Relaxed surfaces of HfZrTi2Sb2 (I4mm)

Miller indices refer to the conventional cell with roughly a = 3.9 Å, c = 15.3 Å. A slab's termination, or an adsorbate's site, needn't be the most stable one. Unless it was free, the lattice is the bulk crystal's, which may come from another functional.

A (001) slab (2 Hf, 4 Sb, 4 Ti and 2 Zr atoms), relaxed in PBEsol with the first 4 atoms held:
12
Lattice="3.9287 0 0 0 3.9287 0 0 0 28.2145" pbc="T T F"
Sb 1.964 1.964 12.26
Zr 0 0 13.019
Hf 1.964 1.964 15.196
Sb 0 0 15.936
Hf 0 0 8.033
Sb 1.964 1.964 8.096
Ti 1.964 0 10.223
Ti 0 1.964 10.223
Ti 1.964 0 17.959
Ti 0 1.964 17.959
Sb 0 0 20.051
Zr 1.964 1.964 20.273

A (112) slab (5 Hf, 10 Sb, 10 Ti and 5 Zr atoms), relaxed in PBEsol with the first 8 atoms held:
30
Lattice="5.556 0 0 0 8.1819 0 0 0 26.6999" pbc="T T F"
Sb 0 6.017 11.361
Sb 0 1.617 12.726
Zr 2.778 2.33 12.983
Ti 1.389 7.432 13.348
Ti 4.167 7.432 13.348
Hf 0 4.378 13.723
Sb 2.778 5.074 13.974
Sb 2.778 0.674 15.339
Sb 0 3.675 7.314
Zr 2.778 4.225 7.984
Ti 1.281 1.281 8.224
Ti 4.275 1.281 8.224
Sb 2.778 7.061 8.439
Hf 0 6.371 8.596
Sb 2.778 2.56 10.19
Zr 0 3.292 10.302
Ti 1.401 0.177 10.726
Ti 4.155 0.177 10.726
Hf 2.778 5.398 11.039
Zr 0 1.309 15.664
Ti 1.377 6.507 15.973
Ti 4.179 6.507 15.973
Hf 2.778 3.408 16.419
Sb 0 4.137 16.489
Zr 2.778 0.329 18.122
Sb 0 7.795 18.293
Ti 1.481 5.376 18.474
Ti 4.075 5.376 18.474
Hf 0 2.46 18.66
Sb 2.778 3.017 19.378

A (110) slab (5 Hf, 10 Sb, 10 Ti and 5 Zr atoms), relaxed in PBEsol:
30
Lattice="5.556 0 0 -2.778 7.6959 0 0 0 28.89" pbc="T T F"
Ti 0.661 2.7 8.111
Sb 2.838 4.701 8.642
Sb 2.842 0.727 8.655
Zr 0.072 5.52 9.055
Hf -2.703 7.602 9.094
Ti 4.302 2.712 10.102
Ti 1.516 2.71 10.369
Zr 2.807 5.471 11.587
Hf 0.029 7.68 11.577
Sb 0.02 0.72 11.734
Sb 0.022 4.722 11.717
Ti 4.168 2.719 13.042
Ti 1.424 2.718 13.07
Sb 2.805 0.69 14.445
Sb 2.804 4.752 14.445
Zr 0.019 5.492 14.445
Hf -2.757 7.653 14.445
Ti 1.424 2.718 15.82
Ti 4.168 2.719 15.848
Sb 0.02 0.72 17.156
Sb 0.022 4.722 17.173
Zr 2.807 5.471 17.303
Hf 0.029 7.68 17.313
Ti 1.516 2.71 18.521
Ti 4.302 2.712 18.788
Zr 0.072 5.52 19.835
Hf -2.703 7.602 19.796
Sb 2.842 0.727 20.235
Sb 2.838 4.701 20.248
Ti 0.661 2.7 20.779

A (114) slab (5 Hf, 10 Sb, 10 Ti and 5 Zr atoms), relaxed in PBEsol with the first 8 atoms held:
30
Lattice="5.556 0 0 2.778 9.4918 0 0 0 24.9874" pbc="T T F"
Zr 5.556 4.448 10.73
Hf 2.778 6.213 12.005
Sb 5.556 6.813 12.438
Sb 5.556 2.207 12.539
Ti 4.167 9.252 12.486
Ti 6.945 9.252 12.486
Zr 2.778 2.822 12.983
Hf 5.556 4.587 14.257
Sb 2.778 0.671 7.622
Hf 5.556 0.427 7.842
Sb 5.556 5.598 7.884
Ti 1.305 3.088 8.118
Ti 4.251 3.088 8.118
Zr 2.778 6.006 8.65
Hf 5.556 7.923 9.716
Ti 1.398 1.363 10.224
Ti 4.158 1.363 10.224
Sb 2.778 8.408 10.2
Sb 2.778 3.821 10.344
Sb 2.778 5.215 14.621
Sb 2.778 0.604 14.772
Ti 4.16 7.651 14.75
Ti 6.952 7.651 14.75
Zr 5.556 1.114 15.272
Hf 2.778 3.029 16.285
Ti 4.247 5.924 16.848
Ti 6.865 5.924 16.848
Sb 5.556 3.444 17.084
Zr 5.556 8.673 17.181
Sb 2.778 8.315 17.348
